Relaxed structures from a DFT study of the Frank partial of vacancy type in GaSb (F-43m)

They can include metastable forms and reference structures, such as a clean host or a free molecule. Learned potentials proposed many of the starting structures, and made any amorphous part.

A clean dipole's atoms and cell (156 Ga and 156 Sb atoms), relaxed in r2SCAN:
312
Lattice="23.6043 -23.1022 -2.2891 21.5163 23.1022 2.1439 0 0 8.6746" pbc="T T T"
Sb 22.179 -19.964 -0.178
Ga 24.749 -19.079 -0.175
Sb 24.762 -16.393 -0.15
Ga 27.284 -15.432 -0.152
Sb 37.173 -7.836 -0.185
Sb 9.688 -4.89 -0.177
Ga 12.279 -4.447 -0.182
Sb 39.701 -4.076 -0.223
Ga 34.569 -3.451 -0.228
Sb 17.093 -16.316 -0.143
Ga 19.649 -15.508 -0.142
Sb 19.688 -12.833 -0.118
Sb 27.296 -12.728 -0.126
Ga 22.215 -11.981 -0.117
Ga 14.703 -11.637 -0.095
Ga 29.719 -11.53 -0.137
Sb 22.218 -9.321 -0.09
Sb 14.697 -8.992 -0.068
Sb 29.775 -8.858 -0.108
Ga 24.714 -8.417 -0.091
Ga 17.242 -8.301 -0.076
Ga 9.678 -7.553 -0.131
Ga 32.196 -7.618 -0.113
Sb 24.68 -5.773 -0.056
Sb 32.259 -4.952 -0.076
Ga 27.134 -4.8 -0.059
Ga 4.793 -3.305 -0.09
Ga 14.795 -1.181 -0.091
Sb 17.232 -5.668 -0.041
Ga 19.729 -4.854 -0.036
Sb 19.649 -2.215 0.039
Sb 26.935 -2.204 0.015
Ga 22.107 -1.344 0.029
Ga 29.353 -1.285 0.063
Sb 22.075 1.295 0.061
Sb 29.457 1.295 0.075
Sb 14.858 1.397 0.199
Ga 32.08 1.506 0.71
Sb 38.5 -0.466 1.831
Ga 35.959 0.434 1.75
Sb 35.922 -4.303 1.917
Ga 38.408 -3.191 1.936
Ga 43.612 0.447 1.92
Sb 26.063 -19.967 1.984
Ga 20.879 -19.076 1.999
Sb 20.928 -16.399 2.024
Sb 28.585 -16.296 2.008
Ga 23.472 -15.521 2.024
Ga 15.901 -15.298 2.035
Ga 30.956 -14.973 1.989
Sb 23.494 -12.845 2.05
Sb 31.009 -12.289 2.03
Ga 26.003 -11.896 2.049
Ga 33.4 -11.006 2.035
Sb 10.887 -8.558 2.048
Sb 33.491 -8.343 2.044
Ga 35.87 -7.026 1.971
Ga 8.546 -3.822 1.992
Sb 8.786 -1.144 1.984
Sb 35.931 3.249 1.991
Ga 38.515 4.077 1.976
Ga 33.653 8.191 2.033
Sb 33.649 10.862 2.035
Sb 15.925 -12.636 2.054
Ga 18.464 -11.888 2.057
Sb 18.469 -9.239 2.082
Sb 26.011 -9.223 2.076
Ga 20.981 -8.419 2.085
Ga 28.461 -8.128 2.068
Ga 13.449 -7.956 2.065
Sb 20.955 -5.773 2.12
Sb 28.465 -5.488 2.107
Sb 13.454 -5.298 2.072
Ga 23.436 -4.897 2.119
Ga 16.02 -4.733 2.124
Sb 5.96 -4.384 2.075
Ga 30.91 -4.37 2.119
Sb 1.034 -0.463 2.067
Ga 6.382 0.279 2.059
Sb 6.395 3.144 2.119
Sb 8.656 7.38 2.108
Sb 31.044 7.749 2.127
Ga 26.004 9.119 2.146
Ga 18.539 9.289 2.149
Sb 26.032 11.747 2.114
Sb 18.553 11.946 2.125
Ga 28.606 12.348 2.098
Ga 13.51 12.579 2.13
Ga 21.064 12.834 2.117
Sb 28.614 15.005 2.069
Sb 21.107 15.5 2.093
Ga 16.047 16.337 2.095
Ga 23.649 16.333 2.083
Sb 23.731 19.014 2.065
Ga 18.637 19.959 2.064
Sb 23.316 -2.259 2.171
Sb 15.872 -2.119 2.152
Ga 18.38 -1.288 2.175
Ga 25.748 -1.346 2.185
Sb 25.738 1.27 2.201
Ga 28.189 2.138 2.216
Ga 20.929 2.212 2.245
Ga 8.693 4.665 2.193
Sb 13.646 4.714 2.171
Sb 28.375 4.711 2.167
Sb 20.981 4.851 2.186
Ga 30.985 5.116 2.179
Ga 16.089 5.695 2.177
Ga 23.461 5.707 2.182
Sb 16.064 8.336 2.154
Sb 23.485 8.341 2.152
Ga 11.018 8.719 2.157
Sb 11.087 11.375 2.157
Sb 30.713 -1.778 2.263
Sb 18.469 1.339 2.286
Ga 13.473 2.102 2.39
Ga 32.477 0.19 2.831
Sb 10.842 1.77 2.924
Sb 34.77 -0.746 3.852
Sb 39.687 -4.071 4.118
Ga 34.657 -3.508 4.1
Sb 42.3 -0.442 4.089
Ga 39.748 0.459 4.053
Sb 39.818 3.168 4.139
Sb 22.193 -19.964 4.161
Ga 24.766 -19.08 4.167
Sb 24.766 -16.394 4.188
Sb 17.091 -16.316 4.202
Ga 19.646 -15.509 4.197
Ga 27.289 -15.439 4.186
Sb 19.686 -12.835 4.223
Sb 27.299 -12.732 4.212
Ga 22.212 -11.983 4.223
Ga 14.702 -11.634 4.208
Ga 29.719 -11.528 4.204
Sb 14.696 -8.987 4.203
Sb 29.779 -8.858 4.229
Ga 17.242 -8.299 4.247
Sb 37.159 -7.818 4.156
Ga 9.678 -7.557 4.223
Ga 32.205 -7.626 4.221
Sb 9.69 -4.897 4.181
Ga 4.79 -3.304 4.242
Sb 4.911 -0.553 4.191
Ga 10.203 -0.433 4.218
Ga 2.382 0.424 4.218
Ga 34.785 4.431 4.185
Sb 34.859 7.135 4.189
Ga 32.427 11.88 4.205
Ga 27.419 16.033 4.239
Sb 19.911 19.071 4.24
Ga 22.467 19.941 4.232
Sb 22.214 -9.323 4.253
Ga 24.708 -8.42 4.25
Sb 24.668 -5.778 4.287
Sb 17.237 -5.665 4.28
Sb 32.3 -4.965 4.252
Ga 19.736 -4.852 4.288
Ga 27.117 -4.805 4.28
Ga 12.279 -4.467 4.323
Sb 19.65 -2.213 4.306
Ga 22.114 -1.343 4.326
Ga 5.022 4.058 4.261
Sb 10.148 4.137 4.334
Sb 24.668 4.795 4.348
Ga 12.43 5.492 4.349
Ga 27.172 5.585 4.343
Ga 19.776 5.76 4.347
Sb 12.361 8.089 4.326
Sb 27.229 8.194 4.311
Sb 19.772 8.404 4.321
Ga 29.822 8.712 4.306
Ga 14.803 9.159 4.321
Ga 22.268 9.263 4.315
Sb 29.835 11.359 4.264
Sb 14.812 11.81 4.303
Sb 22.291 11.911 4.288
Ga 24.818 12.701 4.278
Ga 17.293 12.814 4.293
Sb 24.856 15.355 4.253
Sb 17.326 15.483 4.269
Ga 19.849 16.399 4.26
Sb 26.901 -2.212 4.364
Ga 29.293 -1.251 4.409
Ga 14.833 -1.214 4.416
Sb 22.142 1.296 4.388
Ga 24.603 2.172 4.393
Sb 32.156 4.143 4.373
Sb 17.31 4.86 4.36
Sb 29.225 1.33 4.457
Sb 14.776 1.373 4.546
Ga 17.248 2.234 4.452
Ga 31.804 1.594 4.746
Sb 12.344 -1.909 4.974
Ga 35.87 0.431 6.102
Sb 8.545 -1.038 6.22
Sb 38.435 -0.464 6.207
Sb 26.075 -19.967 6.338
Ga 20.877 -19.075 6.33
Ga 30.964 -14.984 6.324
Ga 35.865 -7.021 6.332
Sb 35.915 -4.293 6.304
Ga 8.521 -3.775 6.321
Ga 38.401 -3.189 6.287
Ga 43.65 0.445 6.252
Sb 35.922 3.251 6.318
Ga 38.507 4.078 6.314
Sb 20.929 -16.4 6.36
Sb 28.589 -16.296 6.354
Ga 23.472 -15.521 6.359
Ga 15.902 -15.27 6.373
Sb 23.496 -12.847 6.386
Sb 15.914 -12.599 6.391
Sb 31.013 -12.295 6.365
Ga 18.461 -11.879 6.394
Ga 26.004 -11.897 6.383
Ga 33.402 -11.007 6.375
Sb 18.458 -9.228 6.419
Sb 26.013 -9.226 6.411
Sb 10.9 -8.58 6.386
Ga 20.972 -8.41 6.423
Sb 33.489 -8.341 6.389
Ga 13.499 -8.121 6.407
Ga 28.462 -8.129 6.402
Sb 13.521 -5.516 6.415
Sb 28.466 -5.492 6.435
Sb 5.948 -4.381 6.411
Ga 30.919 -4.394 6.422
Sb 1.079 -0.46 6.405
Ga 6.2 0.331 6.377
Sb 6.312 3.154 6.441
Ga 8.615 4.627 6.447
Sb 8.653 7.358 6.433
Ga 33.65 8.19 6.369
Sb 33.649 10.862 6.37
Sb 26.033 11.745 6.445
Ga 28.606 12.346 6.431
Sb 28.614 15.003 6.409
Sb 21.109 15.498 6.43
Ga 16.039 16.341 6.435
Ga 23.649 16.332 6.419
Sb 23.73 19.012 6.398
Ga 18.627 19.963 6.406
Sb 20.945 -5.763 6.46
Ga 23.428 -4.89 6.462
Ga 16.037 -4.76 6.46
Sb 23.272 -2.252 6.515
Sb 16.101 -2.143 6.51
Sb 30.713 -1.803 6.548
Ga 18.556 -1.293 6.516
Ga 25.716 -1.346 6.535
Ga 20.944 2.219 6.547
Sb 13.657 4.709 6.533
Sb 28.363 4.72 6.532
Sb 20.986 4.856 6.515
Ga 16.091 5.7 6.532
Ga 23.466 5.708 6.511
Sb 31.042 7.745 6.486
Sb 16.065 8.337 6.494
Sb 23.486 8.342 6.484
Ga 11.019 8.712 6.489
Ga 26.006 9.115 6.474
Ga 18.539 9.289 6.489
Sb 11.083 11.374 6.492
Sb 18.554 11.945 6.463
Ga 13.503 12.59 6.468
Ga 21.065 12.833 6.455
Sb 18.49 1.337 6.583
Sb 25.704 1.27 6.603
Ga 28.141 2.154 6.648
Ga 30.977 5.112 6.551
Ga 13.445 2.099 6.736
Ga 32.329 0.342 6.866
Sb 12.306 -1.872 7.868
Sb 34.562 -0.619 8.247
Ga 9.981 -0.499 8.342
Sb 42.322 -0.447 8.404
Ga 39.789 0.46 8.362
Sb 11.339 1.738 8.384
Sb 39.82 3.165 8.469
Ga 34.816 4.443 8.523
Sb 34.866 7.145 8.527
Ga 32.419 11.867 8.543
Sb 4.933 -0.554 8.589
Ga 2.393 0.423 8.594
Ga 5.04 4.059 8.642
Sb 10.036 4.214 8.611
Ga 29.808 8.725 8.642
Sb 29.826 11.363 8.603
Sb 14.811 11.809 8.636
Sb 22.295 11.911 8.626
Ga 24.823 12.699 8.614
Ga 17.292 12.814 8.628
Sb 24.855 15.354 8.59
Sb 17.328 15.483 8.602
Ga 27.416 16.033 8.576
Ga 19.852 16.4 8.596
Sb 19.918 19.071 8.572
Ga 22.476 19.943 8.567
Ga 24.518 2.181 8.744
Sb 32.202 4.072 8.707
Sb 24.652 4.8 8.689
Sb 17.336 4.856 8.694
Ga 12.38 5.498 8.673
Ga 27.153 5.606 8.688
Ga 19.793 5.764 8.686
Sb 12.353 8.095 8.666
Sb 27.215 8.208 8.652
Sb 19.78 8.406 8.659
Ga 14.799 9.159 8.657
Ga 22.276 9.263 8.653
Ga 17.331 2.229 8.779
